Relaxed structures: C2/m As2Te3(001) on R-3m Bi2Te3(0001)

4 cells of As2Te3(001) on 7 of Bi2Te3(0001), with [110] along [10-10]; the film is strained by +1.2% and −1.9% in the plane and +1.1% along its normal. The learned potential PET-MAD placed the film on the substrate, for up to three pairs of terminations. DFT then relaxed up to 6 Å on each side of the interface, with the rest of the substrate held and the rest of the film rigid, and the same atoms of each slab alone.

The strained slab of C2/m As2Te3(001) alone (48 As and 72 Te atoms), relaxed in r2SCAN+rVV10:
120
Lattice="0 7.6092 0 -15.3761 -3.8046 0 0 0 43.2" pbc="T T F"
As -13.865 0.329 7.257
As -10.019 1.279 7.256
As -6.176 2.231 7.256
As -2.331 3.184 7.255
Te -13.263 -2.059 8.081
Te -9.418 -1.109 8.081
Te -5.574 -0.157 8.081
Te -1.732 0.795 8.079
Te -12.202 1.817 8.748
Te -8.359 2.769 8.748
Te -4.515 3.721 8.746
Te -0.671 4.674 8.747
As -15.373 -1.758 10.055
As -11.529 -0.808 10.057
As -7.684 0.143 10.056
As -3.84 1.095 10.056
Te -14.757 3.457 11.189
Te -10.912 4.407 11.19
Te -7.068 5.358 11.19
Te -3.224 6.311 11.189
Te -13.706 -0.275 11.801
Te -9.861 0.676 11.8
Te -6.016 1.628 11.801
Te -2.173 2.579 11.801
As -13.084 -2.699 12.927
As -9.24 -1.748 12.927
As -5.396 -0.797 12.927
As -1.552 0.154 12.927
Te -12.411 2.36 14.396
Te -8.567 3.311 14.396
Te -4.723 4.262 14.396
Te -0.879 5.213 14.396
Te -15.215 -2.3 14.879
Te -11.371 -1.349 14.879
Te -7.527 -0.397 14.879
Te -3.683 0.554 14.879
As -14.609 2.95 15.906
As -10.765 3.902 15.906
As -6.921 4.853 15.906
As -3.076 5.804 15.906
As -13.668 -0.484 17.199
As -9.824 0.467 17.199
As -5.98 1.418 17.199
As -2.135 2.369 17.199
Te -13.055 -2.843 18.223
Te -9.211 -1.892 18.223
Te -5.367 -0.941 18.223
Te -1.523 0.01 18.223
Te -12.015 1.053 18.712
Te -8.171 2.005 18.712
Te -4.327 2.956 18.712
Te -0.483 3.907 18.712
As -15.186 -2.447 20.177
As -11.342 -1.496 20.177
As -7.498 -0.545 20.177
As -3.654 0.406 20.177
Te -14.547 2.707 21.258
Te -10.703 3.658 21.258
Te -6.859 4.609 21.258
Te -3.015 5.561 21.258
Te -13.505 -1.032 21.943
Te -9.661 -0.081 21.943
Te -5.817 0.87 21.943
Te -1.973 1.821 21.943
As -12.871 4.122 23.023
As -9.027 5.073 23.023
As -5.183 6.024 23.023
As -1.339 6.975 23.023
Te -12.199 1.571 24.491
Te -8.355 2.522 24.491
Te -4.511 3.474 24.491
Te -0.667 4.425 24.491
Te -15.002 -3.088 24.975
Te -11.158 -2.137 24.975
Te -7.314 -1.186 24.975
Te -3.47 -0.235 24.975
As -14.396 2.162 26.001
As -10.552 3.113 26.001
As -6.708 4.064 26.001
As -2.864 5.015 26.001
As -13.455 -1.272 27.295
As -9.611 -0.321 27.295
As -5.767 0.63 27.295
As -1.923 1.581 27.295
Te -12.842 3.978 28.318
Te -8.998 4.929 28.318
Te -5.154 5.88 28.318
Te -1.31 6.831 28.318
Te -11.803 0.265 28.808
Te -7.959 1.216 28.808
Te -4.115 2.167 28.808
Te -0.271 3.118 28.808
As -14.974 -3.236 30.273
As -11.13 -2.285 30.273
As -7.286 -1.333 30.273
As -3.442 -0.382 30.273
Te -14.343 1.931 31.365
Te -10.499 2.882 31.365
Te -6.655 3.834 31.365
Te -2.811 4.785 31.365
Te -13.292 -1.792 32.043
Te -9.448 -0.841 32.043
Te -5.604 0.11 32.043
Te -1.76 1.062 32.043
As -12.673 3.395 33.144
As -8.829 4.346 33.144
As -4.985 5.297 33.144
As -1.141 6.248 33.144
Te -11.978 0.765 34.553
Te -8.134 1.716 34.553
Te -4.29 2.667 34.553
Te -0.446 3.618 34.553
Te -14.775 3.72 35.11
Te -10.931 4.671 35.11
Te -7.087 5.622 35.11
Te -3.243 6.573 35.11
As -14.168 1.351 35.999
As -10.324 2.302 35.999
As -6.48 3.253 35.999
As -2.636 4.204 35.999
